Relaxed structures from a DFT study of the As vacancy at the antiphase boundary on (110) in GaAs (F-43m); after sliding sideways from the ideal structure

They can include metastable forms, forms that only their symmetry keeps from distorting, and reference structures, such as a clean host or a free molecule. Many lattices were held, and may come from another functional. Learned potentials proposed many of the starting structures, and made any amorphous part.

A periodic cell with the fault and a point defect at one site (107 As and 108 Ga atoms, charge +1), relaxed in r2SCAN:
215
Lattice="0 11.3437 0 -12.0318 0 0 0 0 36.1827" pbc="T T T"
Ga -6.026 3.017 0.934
Ga -1.999 3.017 0.934
As -12.017 10.075 0.921
As -8.037 10.076 0.921
As -4.011 10.093 0.938
As -12.005 4.384 0.995
As -8.051 4.384 0.995
As -4.012 4.419 0.955
Ga -10.027 8.628 0.993
Ga -5.998 8.655 0.96
Ga -2.025 8.654 0.961
Ga -10.029 2.913 1.406
Ga -4.012 0.131 2.948
Ga -7.742 11.322 2.95
As -5.989 1.622 2.978
As -2.035 1.623 2.978
Ga -7.979 5.829 2.955
Ga -4.011 5.831 2.952
Ga -0.044 5.828 2.955
As -10.028 7.207 2.978
As -6.003 7.264 2.978
As -2.02 7.264 2.979
Ga -0.283 11.321 2.951
Ga -10.027 2.896 4.467
As -11.992 4.385 4.908
As -8.064 4.385 4.907
Ga -10.027 8.653 4.947
Ga -6.03 3.04 5.008
Ga -1.994 3.04 5.009
As -4.012 4.432 4.954
Ga -5.997 8.681 4.98
Ga -2.027 8.681 4.981
As -12.017 10.094 4.99
As -8.037 10.095 4.988
As -4.012 10.115 4.966
As -10.027 1.527 6.741
As -6.018 1.503 6.949
As -2.004 1.502 6.95
As -10.028 7.169 6.93
As -6.034 7.155 6.929
As -1.989 7.155 6.93
Ga -12.005 5.68 7.023
Ga -8.051 5.68 7.022
Ga -4.011 5.723 7.047
Ga -12 0.086 7.064
Ga -8.053 0.086 7.063
Ga -4.011 0.053 7.068
As -10.027 2.738 8.926
Ga -12.023 4.204 8.927
Ga -8.032 4.205 8.927
Ga -4.01 4.225 8.948
Ga -12.022 9.893 8.935
Ga -8.032 9.893 8.935
Ga -4.012 9.875 8.938
As -6.016 2.769 9.045
As -2.006 2.767 9.045
As -10.027 8.427 9.034
As -6.029 8.428 9.025
As -1.994 8.429 9.026
Ga -10.027 1.242 10.957
Ga -6.012 1.24 11.013
Ga -2.009 1.24 11.014
As -12.027 5.494 11.021
As -8.025 5.495 11.02
As -4.01 5.512 11.035
Ga -10.026 6.908 11.012
Ga -6.024 6.912 11.007
Ga -1.996 6.912 11.007
As -8.021 11.176 11.026
As -4.011 11.166 11.03
As 0 11.176 11.026
As -10.026 2.677 12.973
As -6.014 2.681 13.009
As -2.006 2.681 13.009
Ga -12.029 4.095 13.033
Ga -8.022 4.095 13.032
Ga -4.01 4.101 13.041
As -10.026 8.353 13.006
As -6.019 8.352 13.004
As -2.001 8.353 13.005
Ga -12.029 9.772 13.038
Ga -8.023 9.772 13.038
Ga -4.01 9.766 13.04
Ga -10.026 1.263 15.008
Ga -6.014 1.261 15.028
Ga -2.006 1.262 15.029
As -12.03 5.513 15.031
As -8.022 5.513 15.03
As -4.01 5.518 15.036
Ga -10.026 6.933 15.027
Ga -6.018 6.932 15.025
Ga -2.002 6.933 15.025
As -8.021 11.19 15.033
As -4.01 11.185 15.036
As 0.001 11.19 15.033
As -10.026 2.677 17.026
As -6.015 2.68 17.037
As -2.005 2.679 17.038
Ga -12.03 4.097 17.037
Ga -8.022 4.096 17.037
Ga -4.01 4.099 17.041
As -10.026 8.351 17.037
As -6.017 8.351 17.035
As -2.003 8.351 17.036
Ga -12.03 9.771 17.039
Ga -8.022 9.77 17.039
Ga -4.01 9.767 17.04
Ga -10.026 1.262 19.048
As -12.03 5.514 19.038
As -8.021 5.515 19.038
As -4.01 5.517 19.04
As -8.02 11.188 19.039
As -4.01 11.187 19.04
As 0.001 11.188 19.039
Ga -6.014 1.261 19.052
Ga -2.005 1.261 19.054
Ga -10.026 6.933 19.053
Ga -6.016 6.933 19.051
Ga -2.003 6.933 19.053
Ga -12.03 4.098 21.041
Ga -8.02 4.097 21.041
Ga -4.009 4.098 21.041
Ga -12.03 9.771 21.041
Ga -8.02 9.771 21.041
Ga -4.009 9.769 21.041
As -10.025 2.68 21.068
As -6.014 2.68 21.067
As -2.004 2.681 21.068
As -10.025 8.352 21.068
As -6.016 8.352 21.067
As -2.003 8.352 21.068
As -12.03 5.5 23.048
As -8.021 5.499 23.048
As -4.009 5.502 23.046
As -8.021 11.173 23.048
As -4.009 11.171 23.046
As 0.001 11.174 23.048
Ga -10.026 1.241 23.075
Ga -6.014 1.239 23.069
Ga -2.005 1.24 23.07
Ga -10.025 6.912 23.07
Ga -6.016 6.911 23.07
Ga -2.003 6.912 23.071
As -6.015 2.761 25.041
As -2.005 2.762 25.042
As -10.025 8.433 25.043
As -6.016 8.433 25.043
As -2.003 8.433 25.044
As -10.025 2.76 25.055
Ga -8.02 4.216 25.147
Ga -4.01 4.219 25.144
Ga 0.001 4.216 25.147
Ga -12.03 9.89 25.146
Ga -8.021 9.89 25.146
Ga -4.01 9.888 25.145
Ga -12.03 0.048 27.04
Ga -8.022 0.048 27.04
Ga -4.01 0.046 27.037
Ga -12.03 5.717 27.041
Ga -8.022 5.716 27.041
Ga -4.01 5.721 27.037
As -6.015 1.503 27.146
As -2.006 1.503 27.147
As -10.026 7.174 27.148
As -6.018 7.174 27.149
As -2.003 7.174 27.15
As -10.026 1.502 27.166
Ga -6.015 3.023 29.113
Ga -2.007 3.023 29.113
As -8.023 4.431 29.146
As -4.011 4.437 29.14
As 0.001 4.431 29.146
Ga -10.026 8.696 29.113
Ga -6.02 8.695 29.116
Ga -2.002 8.696 29.116
As -12.029 10.11 29.145
As -8.024 10.11 29.145
As -4.011 10.102 29.139
Ga -10.027 3.019 29.151
Ga -12.028 0.168 31.147
Ga -8.027 0.168 31.147
Ga -4.011 0.158 31.139
As -6.016 1.579 31.116
As -2.007 1.579 31.116
Ga -12.027 5.832 31.146
Ga -8.027 5.832 31.146
Ga -4.011 5.843 31.139
As -10.027 7.254 31.121
As -6.024 7.254 31.124
As -1.999 7.254 31.124
As -10.028 1.589 31.184
Ga -6.015 3.001 33.121
Ga -2.008 3.002 33.121
As -4.011 4.421 33.138
Ga -10.028 8.675 33.127
Ga -6.028 8.669 33.136
Ga -1.996 8.67 33.136
As -4.012 10.076 33.142
Ga -10.027 2.994 33.235
As -12.029 4.41 33.156
As -8.025 4.41 33.156
As -12.026 10.099 33.155
As -8.029 10.098 33.155
Ga -12.007 0.204 35.131
Ga -8.048 0.204 35.13
Ga -4.011 0.167 35.118
As -6.016 1.581 35.133
As -2.006 1.581 35.133
Ga -4.011 5.834 35.136
As -6.033 7.233 35.146
As -1.99 7.234 35.147
As -10.028 7.251 35.146
Ga -12.009 5.804 35.159
Ga -8.046 5.804 35.159
As -10.028 1.632 35.347

A periodic cell with the fault and a point defect at one site (107 As and 108 Ga atoms, charge +1), relaxed in r2SCAN:
215
Lattice="0 11.3437 0 -12.0318 0 0 0 0 36.1827" pbc="T T T"
Ga -9.724 2.789 0.968
Ga -2.313 2.79 0.967
Ga -6.019 2.966 0.965
As -7.996 4.457 0.953
As -4.042 4.457 0.953
Ga -9.983 8.666 0.964
Ga -6.019 8.665 0.964
Ga -2.056 8.667 0.965
As -0.003 10.039 0.951
As -8.008 10.1 0.951
As -4.031 10.1 0.951
Ga -0.003 5.73 2.428
Ga -0.003 0.115 2.919
As -10.068 7.212 2.927
As -1.969 7.212 2.927
Ga -8.001 0.144 2.955
Ga -4.036 0.144 2.955
As -10.043 1.559 3.011
As -6.019 1.586 2.992
As -1.994 1.559 3.011
Ga -8.036 5.855 2.979
Ga -4.002 5.855 2.98
As -6.019 7.253 2.974
As -0.002 4.485 4.7
Ga -10.055 8.657 4.944
Ga -1.98 8.658 4.944
As -8.042 10.081 4.943
As -3.993 10.081 4.943
As -0.001 10.101 4.944
Ga -6.017 3.026 4.993
Ga -10.057 3.066 4.975
Ga -1.977 3.066 4.975
As -8.023 4.432 4.954
As -4.012 4.432 4.954
Ga -6.017 8.694 4.974
As -10.035 1.515 6.92
As -6.016 1.49 6.934
As -1.997 1.515 6.92
Ga 0 5.691 6.904
As -10.03 7.163 6.918
As -6.016 7.18 6.939
As -2.002 7.163 6.918
Ga -8.035 0.046 7.035
Ga -3.997 0.046 7.036
Ga 0 0.051 7.046
Ga -8.02 5.723 7.051
Ga -4.012 5.723 7.051
Ga -8.016 4.218 8.939
Ga -4.013 4.218 8.939
Ga 0.001 4.21 8.856
Ga -8.03 9.891 8.931
Ga -4 9.891 8.931
Ga 0.001 9.889 8.933
As -10.026 2.765 9.027
As -6.015 2.755 9.036
As -2.004 2.765 9.027
As -10.031 8.427 9.022
As -6.015 8.446 9.036
As -1.999 8.427 9.023
Ga -10.027 1.243 11.007
Ga -6.014 1.237 11.011
Ga -2.001 1.243 11.007
As -12.03 5.497 10.973
As -8.017 5.504 11.031
As -4.01 5.505 11.032
Ga -10.027 6.911 11
Ga -6.014 6.919 11.01
Ga -2 6.911 11
As -12.03 11.173 11.028
As -8.023 11.174 11.027
As -4.004 11.174 11.028
As -10.024 2.684 13.003
As -6.013 2.679 13.008
As -2.002 2.684 13.004
Ga -12.029 4.103 13.005
Ga -8.017 4.099 13.039
Ga -4.009 4.099 13.039
As -10.026 8.349 13.002
As -2 8.35 13.002
As -6.013 8.356 13.01
Ga -12.029 9.77 13.037
Ga -8.021 9.769 13.036
Ga -4.005 9.769 13.037
Ga -10.024 1.264 15.025
Ga -6.012 1.259 15.027
Ga -1.999 1.264 15.025
As -12.028 5.513 15.018
As -8.017 5.516 15.037
As -4.007 5.516 15.037
Ga -10.024 6.932 15.023
Ga -6.012 6.934 15.028
Ga -2 6.932 15.024
As -12.028 11.188 15.035
As -8.02 11.188 15.035
As -4.004 11.188 15.035
As -10.022 2.68 17.038
As -6.011 2.678 17.039
As -2 2.68 17.038
Ga -12.027 4.099 17.032
Ga -8.016 4.098 17.041
Ga -4.007 4.097 17.041
As -10.023 8.349 17.038
As -2 8.349 17.038
As -6.012 8.353 17.039
Ga -12.027 9.769 17.04
Ga -8.019 9.77 17.04
Ga -4.004 9.769 17.04
As -12.028 5.514 19.042
As -8.017 5.516 19.042
As -4.007 5.516 19.042
As -12.028 11.187 19.042
As -8.019 11.187 19.042
As -4.005 11.187 19.042
Ga -10.024 1.263 19.055
Ga -6.012 1.26 19.054
Ga -2 1.263 19.055
Ga -10.023 6.932 19.054
Ga -6.012 6.934 19.054
Ga -2 6.932 19.054
Ga -8.017 4.098 21.043
Ga -4.008 4.098 21.043
Ga -12.029 9.77 21.044
Ga -8.02 9.77 21.044
Ga -4.006 9.77 21.044
As -10.024 2.682 21.072
As -6.013 2.679 21.071
As -2.002 2.682 21.072
Ga -12.028 4.101 21.052
As -10.025 8.351 21.072
As -6.013 8.354 21.07
As -2.001 8.351 21.072
As -8.019 5.502 23.049
As -4.009 5.502 23.049
Ga -10.025 1.242 23.075
Ga -6.014 1.238 23.072
Ga -2.002 1.242 23.074
As -12.03 5.499 23.069
Ga -10.026 6.911 23.076
Ga -6.014 6.914 23.072
Ga -2.002 6.911 23.076
As -12.03 11.173 23.052
As -8.021 11.172 23.052
As -4.006 11.173 23.052
As -6.015 2.76 25.045
As -6.015 8.437 25.045
As -10.026 2.764 25.051
As -2.005 2.764 25.051
Ga -8.018 4.219 25.147
Ga -4.012 4.219 25.147
As -10.028 8.43 25.052
As -2.003 8.43 25.052
Ga 0.001 9.888 25.149
Ga 0.001 4.216 25.176
Ga -8.023 9.889 25.151
Ga -4.007 9.889 25.15
Ga -8.026 0.047 27.044
Ga -4.006 0.047 27.044
Ga 0 0.049 27.04
Ga -8.019 5.72 27.04
Ga -4.014 5.72 27.04
As -6.016 1.499 27.15
Ga 0 5.71 27.091
As -10.029 1.507 27.156
As -2.003 1.507 27.156
As -10.027 7.171 27.159
As -6.016 7.181 27.151
As -2.005 7.171 27.159
Ga -10.033 3.027 29.125
Ga -6.017 3.017 29.114
Ga -2.002 3.027 29.124
As -8.022 4.431 29.141
As -4.013 4.432 29.141
Ga -10.035 8.69 29.124
Ga -6.018 8.705 29.115
Ga -2.001 8.69 29.124
As -8.031 10.107 29.15
As -4.004 10.107 29.15
As -0.002 10.107 29.145
As -0.002 4.44 29.222
Ga -0.003 0.168 31.142
As -10.037 1.593 31.137
As -6.019 1.568 31.119
As -2 1.594 31.137
Ga -8.024 5.838 31.136
Ga -4.013 5.838 31.136
As -10.034 7.245 31.135
As -2.002 7.245 31.135
As -6.019 7.256 31.115
Ga -8.036 0.163 31.152
Ga -4.001 0.163 31.152
Ga -0.003 5.826 31.271
Ga -10.06 3.045 33.127
Ga -6.018 3.004 33.107
Ga -1.978 3.045 33.127
As -8.024 4.415 33.134
As -4.013 4.416 33.134
Ga -6.019 8.668 33.127
As -8.041 10.067 33.146
As -3.998 10.067 33.146
As -0.003 10.086 33.146
Ga -10.054 8.639 33.151
Ga -1.984 8.639 33.152
As -0.003 4.474 33.385
Ga -8.002 0.145 35.129
Ga -4.037 0.145 35.129
As -10.044 1.563 35.105
As -6.019 1.588 35.122
As -1.996 1.564 35.105
Ga -8.035 5.852 35.106
Ga -4.003 5.852 35.106
As -6.02 7.252 35.139
Ga -0.004 0.117 35.165
As -10.06 7.219 35.182
As -1.978 7.22 35.182
Ga -0.003 5.751 35.645

A periodic cell with the fault and a point defect at one site (107 As and 108 Ga atoms, charge +1), relaxed in r2SCAN:
215
Lattice="0 11.3437 0 -12.0318 0 0 0 0 36.1827" pbc="T T T"
As -8.01 4.419 0.949
Ga -10.016 3.003 0.966
Ga -6.004 3.002 0.963
Ga -1.994 3.003 0.964
As -12.021 4.42 0.953
As -3.999 4.419 0.953
Ga -10.016 8.676 0.963
Ga -6.005 8.674 0.963
Ga -1.993 8.674 0.965
As -12.021 10.092 0.956
As -8.01 10.091 0.953
As -3.999 10.09 0.951
Ga -3.994 0.168 2.948
Ga -12.015 5.843 2.95
Ga -8.006 5.842 2.944
Ga -3.994 5.842 2.95
Ga -12.016 0.17 2.954
Ga -8.006 0.169 2.951
As -10.011 1.586 2.983
As -5.999 1.585 2.978
As -1.99 1.586 2.979
As -10.01 7.26 2.979
As -6 7.258 2.978
As -1.989 7.259 2.981
As -8.001 4.439 4.947
Ga -10.007 3.03 4.982
Ga -5.995 3.031 4.975
Ga -1.986 3.032 4.976
As -12.011 4.44 4.954
As -3.99 4.442 4.956
Ga -10.007 8.704 4.978
Ga -5.996 8.702 4.976
Ga -1.984 8.703 4.98
As -12.011 10.114 4.962
As -8.001 10.114 4.958
As -3.99 10.112 4.954
As -5.99 1.515 6.948
As -1.983 1.515 6.948
As -10.004 7.181 6.946
As -5.993 7.182 6.946
Ga -3.986 0.059 7.046
As -10.003 1.516 6.963
Ga -12.009 5.726 7.048
Ga -7.998 5.726 7.038
As -1.98 7.184 6.952
Ga -12.01 0.062 7.057
Ga -7.997 0.062 7.051
Ga -3.987 5.73 7.05
Ga -12.007 4.226 8.941
Ga -7.995 4.227 8.927
Ga -3.982 4.239 8.948
Ga -12.006 9.904 8.95
Ga -7.996 9.902 8.939
Ga -3.984 9.901 8.935
As -10.003 8.449 9.046
As -5.989 8.45 9.044
As -10 2.777 9.071
As -5.987 2.776 9.052
As -1.983 2.772 9.054
As -1.978 8.449 9.054
Ga -1.986 1.243 11.012
Ga -9.996 1.251 11.048
Ga -5.987 1.254 11.015
As -12 5.517 11.041
As -7.988 5.533 11.012
Ga -9.999 6.934 11.009
Ga -5.988 6.941 11.012
Ga -1.959 6.945 11.03
As -7.994 11.188 11.042
As -3.99 11.173 11.042
As -3.975 5.536 11.051
As -12.001 11.193 11.056
As -6.003 2.69 13.017
As -1.99 2.686 13.012
Ga -12.005 4.077 13.01
Ga -8.003 4.138 12.998
Ga -4 4.1 13.025
As -10.002 8.373 13.025
As -6.014 8.361 13.036
As -1.937 8.412 13.035
Ga -3.989 9.761 13.039
As -9.982 2.702 13.063
Ga -8.013 9.807 13.05
Ga -11.948 9.871 13.108
Ga -5.95 1.242 15.019
Ga -1.938 1.246 15.003
As -12.019 5.542 14.991
As -8.037 5.461 15.049
As -4.011 5.521 15.027
Ga -9.983 6.941 15.022
Ga -6.035 6.91 15.032
Ga -2.024 6.967 15.015
As -3.95 11.176 15.033
As -11.849 0.02 15.119
As -8 11.244 15.058
Ga -9.799 1.611 15.302
Ga -8.347 3.723 16.816
As -2.072 2.644 17.037
As -6.081 2.663 17.011
Ga -4.093 4.118 17.025
Ga -0.348 4.323 17.02
As -10.026 8.347 17.036
As -6.027 8.334 17.032
As -1.99 8.368 17.032
Ga -12.007 9.795 16.989
Ga -8.023 9.761 16.995
Ga -4.014 9.759 17.026
As -8.12 5.326 18.865
Ga -6.007 1.283 19.036
As -4.047 5.505 19.032
Ga -6.117 6.833 18.978
Ga -9.997 6.894 19.02
Ga -2.051 6.946 19.038
As -7.986 11.151 19.028
As -4.029 11.168 19.031
As -0.047 11.163 19.032
Ga -2.041 1.266 19.084
As -0.014 5.517 19.074
Ga -10.026 1.021 19.372
Ga -8.026 4.105 20.986
Ga -4.047 4.095 21.041
As -10.041 8.307 21.045
As -6.062 8.273 21.014
Ga -4.062 9.727 21.016
As -10.047 2.695 21.099
As -6.04 2.664 21.063
As -2.052 2.66 21.09
Ga -0.059 4.066 21.059
As -2.038 8.328 21.066
Ga -8.037 9.722 21.058
Ga -0.018 9.723 21.056
As -8.043 5.473 23.017
As -4.037 5.483 23.045
As -0.021 5.481 23.045
As -8.039 11.143 23.042
As -4.05 11.124 23.028
As -0.025 11.138 23.045
Ga -10.05 1.197 23.101
Ga -6.036 1.219 23.066
Ga -2.042 1.194 23.079
Ga -10.042 6.888 23.069
Ga -6.045 6.892 23.062
Ga -2.031 6.888 23.078
As -10.047 2.742 25.04
As -6.034 2.735 25.03
As -2.031 2.728 25.033
As -10.046 8.408 25.033
As -6.038 8.408 25.03
As -2.026 8.411 25.037
Ga -8.036 4.195 25.128
Ga -4.031 4.193 25.146
Ga -0.028 4.189 25.147
Ga -4.036 9.864 25.145
Ga -8.041 9.863 25.153
Ga -0.019 9.86 25.156
Ga -8.037 0.027 27.04
Ga -4.028 0.026 27.036
Ga -0.017 0.027 27.042
Ga -8.038 5.696 27.027
Ga -4.026 5.695 27.038
Ga -0.018 5.696 27.038
As -10.043 1.481 27.142
As -6.032 1.482 27.138
As -2.023 1.48 27.142
As -10.043 7.15 27.136
As -6.033 7.15 27.134
As -2.023 7.152 27.14
Ga -10.037 3.009 29.114
Ga -6.027 3.006 29.111
Ga -2.017 3.007 29.114
As -8.032 4.417 29.125
As -4.022 4.417 29.134
As -0.012 4.417 29.133
Ga -10.037 8.677 29.11
Ga -6.027 8.676 29.108
Ga -2.016 8.678 29.112
As -8.032 10.087 29.132
As -4.023 10.087 29.13
As -0.01 10.088 29.134
Ga -8.027 0.152 31.138
Ga -4.017 0.152 31.136
Ga -0.005 0.153 31.139
As -10.032 1.57 31.11
As -6.022 1.569 31.108
As -2.012 1.568 31.109
Ga -8.027 5.824 31.133
Ga -4.016 5.825 31.138
Ga -0.006 5.826 31.138
As -10.032 7.241 31.109
As -6.022 7.241 31.107
As -2.011 7.242 31.11
Ga -10.027 2.995 33.125
Ga -6.016 2.993 33.123
Ga -2.006 2.994 33.124
As -8.021 4.411 33.132
As -4.011 4.411 33.135
As 0 4.411 33.135
Ga -10.027 8.667 33.124
Ga -6.016 8.665 33.123
Ga -2.006 8.667 33.125
As -8.021 10.083 33.136
As -4.011 10.082 33.134
As 0 10.083 33.136
Ga -12.026 0.163 35.137
Ga -8.016 0.163 35.135
Ga -4.005 0.162 35.134
As -10.021 1.581 35.137
As -6.01 1.58 35.135
As -2 1.58 35.136
Ga -12.026 5.835 35.135
Ga -8.016 5.834 35.131
Ga -4.005 5.834 35.135
As -10.021 7.253 35.135
As -6.01 7.251 35.134
As -1.999 7.252 35.136

A periodic cell with the fault and a point defect at one site (107 As and 108 Ga atoms, charge +1), relaxed in r2SCAN:
215
Lattice="0 11.3437 0 -12.0318 0 0 0 0 36.1827" pbc="T T T"
Ga -10.027 3.028 0.909
Ga -6.009 3.016 0.944
Ga -2.013 3.017 0.944
As -8.017 4.434 0.944
As -4.011 4.442 0.95
As -0.004 4.434 0.944
Ga -6.015 8.68 0.949
Ga -2.007 8.68 0.948
As -8.021 10.098 0.948
As -4.011 10.096 0.942
As -0.002 10.099 0.948
Ga -10.027 8.683 0.955
Ga -4.01 0.147 2.946
Ga -7.986 0.17 2.939
Ga -0.035 0.171 2.939
As -10.027 1.551 2.922
Ga -8.019 5.866 2.927
Ga -0.004 5.867 2.927
As -5.999 1.59 2.961
As -2.022 1.59 2.96
Ga -4.011 5.848 2.955
As -10.027 7.279 2.986
As -6.016 7.278 2.982
As -2.007 7.279 2.982
Ga -10.027 3.262 4.605
Ga -6.002 3.014 4.953
Ga -2.02 3.014 4.953
As -4.011 4.447 4.964
As -7.986 4.468 4.968
As -0.036 4.468 4.968
Ga -10.027 8.7 5.005
Ga -6.024 8.689 5.007
Ga -1.999 8.689 5.007
As -12.011 10.146 4.974
As -8.043 10.146 4.974
As -4.011 10.099 4.964
As -6.007 1.537 6.961
As -2.016 1.538 6.961
As -10.027 7.179 6.956
As -6.038 7.156 6.963
As -1.984 7.156 6.963
Ga -4.012 0.022 7.067
Ga -12.005 5.688 7.133
Ga -8.049 5.688 7.133
Ga -4.011 5.718 7.077
Ga -7.843 11.276 7.135
Ga -0.179 11.276 7.135
As -10.027 2.408 8.695
Ga -11.874 4.059 8.93
Ga -8.179 4.058 8.93
Ga -4.011 4.214 8.964
Ga -4.011 9.885 8.974
As -6.035 2.776 9.067
As -1.986 2.776 9.067
As -10.027 8.397 9.081
As -6.02 8.425 9.055
As -2.002 8.425 9.055
Ga -12.001 9.86 9.081
Ga -8.053 9.859 9.081
Ga -10.027 1.33 10.909
Ga -6.014 1.232 11.026
Ga -2.009 1.232 11.026
As -12.013 5.433 11.003
As -8.042 5.433 11.003
As -4.011 5.499 11.047
Ga -6.045 6.87 11.023
Ga -1.978 6.87 11.023
Ga -10.027 6.858 11.056
As -12.01 11.205 11.095
As -8.044 11.204 11.095
As -4.011 11.164 11.056
As -10.028 2.665 12.992
As -6.019 2.674 13.02
As -2.005 2.675 13.021
Ga -12.022 4.086 13.048
Ga -8.032 4.085 13.049
As -10.028 8.334 13.024
As -6.029 8.327 13.01
As -1.995 8.327 13.01
Ga -4.012 9.735 13.045
Ga -4.012 4.086 13.058
Ga -12.03 9.755 13.065
Ga -8.026 9.755 13.066
Ga -6.015 1.245 15.032
Ga -2.011 1.246 15.033
Ga -10.029 1.251 15.013
As -8.024 5.503 15.043
As -4.013 5.508 15.047
As -0.002 5.503 15.043
Ga -10.029 6.918 15.044
Ga -6.021 6.918 15.038
Ga -2.004 6.919 15.038
As -4.013 11.165 15.036
As -8.024 11.177 15.051
As -0.002 11.177 15.051
As -10.029 2.665 17.03
As -6.017 2.667 17.039
As -2.01 2.666 17.04
Ga -8.025 4.082 17.043
Ga -4.013 4.085 17.047
Ga -0.002 4.082 17.042
As -10.029 8.342 17.046
As -6.019 8.342 17.042
As -2.007 8.341 17.043
Ga -4.013 9.757 17.046
Ga -8.024 9.759 17.052
Ga -0.003 9.759 17.051
Ga -10.03 1.253 19.049
As -8.025 5.505 19.038
As -4.014 5.508 19.041
As -0.003 5.505 19.038
As -8.025 11.181 19.044
As -4.014 11.179 19.04
As -0.003 11.181 19.044
Ga -6.019 1.252 19.054
Ga -2.009 1.252 19.055
Ga -10.03 6.921 19.056
Ga -6.02 6.922 19.053
Ga -2.008 6.922 19.054
Ga -8.024 4.091 21.039
Ga -4.014 4.091 21.04
Ga -0.003 4.091 21.039
Ga -8.025 9.763 21.041
Ga -4.014 9.762 21.039
Ga -0.003 9.763 21.041
As -10.03 2.675 21.061
As -6.019 2.675 21.064
As -2.009 2.675 21.065
As -10.03 8.346 21.065
As -6.02 8.346 21.064
As -2.008 8.346 21.064
As -8.025 5.499 23.039
As -4.014 5.499 23.04
As -0.004 5.499 23.039
As -8.025 11.17 23.041
As -4.014 11.17 23.039
As -0.003 11.171 23.041
Ga -10.03 1.237 23.062
Ga -6.019 1.236 23.064
Ga -2.009 1.237 23.065
Ga -10.03 6.908 23.066
Ga -6.019 6.908 23.064
Ga -2.009 6.909 23.065
As -10.03 2.763 25.029
As -6.019 2.762 25.03
As -2.009 2.763 25.031
As -10.029 8.435 25.032
As -6.019 8.434 25.031
As -2.009 8.435 25.031
Ga -8.024 4.217 25.136
Ga -4.014 4.217 25.137
Ga -0.003 4.217 25.136
Ga -8.024 9.889 25.138
Ga -4.014 9.889 25.137
Ga -0.003 9.889 25.137
Ga -8.023 0.052 27.026
Ga -4.013 0.052 27.025
Ga -0.003 0.052 27.026
Ga -8.024 5.723 27.024
Ga -4.014 5.724 27.026
Ga -0.003 5.723 27.024
As -10.029 1.506 27.133
As -6.019 1.507 27.135
As -2.008 1.506 27.135
As -10.029 7.178 27.136
As -6.019 7.179 27.135
As -2.008 7.178 27.135
Ga -10.028 3.032 29.094
Ga -6.018 3.032 29.096
Ga -2.008 3.032 29.096
As -8.023 4.442 29.126
As -4.013 4.442 29.127
As -0.002 4.442 29.126
Ga -10.028 8.703 29.098
Ga -6.018 8.703 29.097
Ga -2.008 8.703 29.097
As -8.023 10.113 29.128
As -4.013 10.113 29.126
As -0.002 10.113 29.127
Ga -8.022 0.176 31.124
Ga -4.012 0.176 31.123
Ga -0.002 0.176 31.124
As -10.028 1.591 31.098
As -6.017 1.592 31.101
As -2.007 1.592 31.101
Ga -8.023 5.849 31.122
Ga -4.012 5.848 31.124
Ga -0.001 5.849 31.122
As -10.028 7.265 31.104
As -6.017 7.264 31.102
As -2.007 7.265 31.103
Ga -10.027 3.016 33.099
Ga -6.016 3.013 33.106
Ga -2.007 3.014 33.106
As -8.021 4.43 33.126
As -4.012 4.43 33.128
As -0.001 4.43 33.125
Ga -10.027 8.686 33.111
Ga -6.016 8.685 33.108
Ga -2.006 8.686 33.108
As -8.022 10.102 33.13
As -4.012 10.102 33.127
As -0.001 10.102 33.129
Ga -8.017 0.176 35.123
Ga -4.011 0.176 35.121
Ga -0.006 0.177 35.123
As -10.027 1.589 35.112
As -6.015 1.597 35.126
As -2.008 1.597 35.125
Ga -8.022 5.851 35.116
Ga -4.011 5.85 35.119
Ga -0.001 5.852 35.116
As -10.027 7.269 35.13
As -6.017 7.267 35.126
As -2.006 7.267 35.126
